Relaxed structures from a DFT study of a free-standing (110) film of 5 cation layers cut from polar orthorhombic (Pmn21) HfO2; indexed on a 3.4 × 5.1 × 3.8 Å cell, at -1.5% biaxial strain, bare

They can include metastable forms, forms that only their symmetry keeps from distorting, and reference structures, such as a clean host or a free molecule. Many lattices were held, and may come from another functional. Learned potentials proposed many of the starting structures, and made any amorphous part.

A bulk crystal (HfO2), relaxed in r2SCAN+rVV10 with the lattice of the film's plane held:
{"group": "P2_1", "cell": {"a": 3.434, "b": 3.73, "c": 5.107, "beta": 91.75}, "sites": [["Hf", "2a", 0.2541, 0.5222, 0.261], ["O", "2a", 0.2477, 0.0157, 0.4465], ["O", "2a", 0.2521, 0.8731, 0.9332]]}

A film (20 Hf and 40 O atoms), relaxed in r2SCAN+rVV10:
60
Lattice="7.1215 0 0 3.2133 6.3554 0 0 0 27.4" pbc="T T F"
O 3.604 0.697 7.024
O 8.772 3.874 7.024
O 7.129 0.042 7.312
O 5.175 3.22 7.312
Hf 5.373 1.13 7.9
Hf 3.419 4.308 7.9
Hf 1.844 0.977 8.017
Hf 7.012 4.154 8.017
O 7.314 2.234 8.561
O 5.36 5.411 8.561
O 3.02 2.471 8.876
O 8.187 5.648 8.876
O 5.258 1.638 9.885
O 3.304 4.815 9.885
O 1.581 0.893 10.223
O 6.748 4.07 10.223
Hf 3.412 2.017 10.841
Hf 7.068 2.052 10.78
Hf 5.114 5.229 10.78
Hf 8.579 5.195 10.841
O 3.715 0.035 11.394
O 1.761 3.212 11.394
O 6.571 0.239 11.731
O 4.617 3.417 11.731
O 6.85 2.608 12.773
O 4.896 5.786 12.773
O 3.146 1.88 13.129
O 8.313 5.058 13.129
Hf 4.996 2.989 13.726
Hf 8.642 3.042 13.674
Hf 6.688 6.219 13.674
Hf 10.164 6.167 13.726
O 5.299 1.015 14.271
O 3.345 4.193 14.271
O 1.024 1.216 14.627
O 6.192 4.393 14.627
O 3.264 0.395 15.67
O 8.432 3.573 15.67
O 4.735 2.852 16.007
O 9.902 6.03 16.007
Hf 1.423 0.77 16.621
Hf 5.057 0.84 16.559
Hf 6.59 3.948 16.621
Hf 3.103 4.018 16.559
O 6.887 1.967 17.178
O 4.933 5.144 17.178
O 2.608 2.198 17.515
O 7.776 5.376 17.516
O 4.829 1.394 18.524
O 2.875 4.572 18.524
O 1.149 0.632 18.84
O 6.316 3.81 18.84
Hf 6.692 1.769 19.383
Hf 4.738 4.947 19.383
Hf 3.009 1.867 19.501
Hf 8.176 5.045 19.501
O 8.355 2.987 20.089
O 6.401 6.164 20.089
O 6.149 0.072 20.376
O 4.194 3.25 20.376
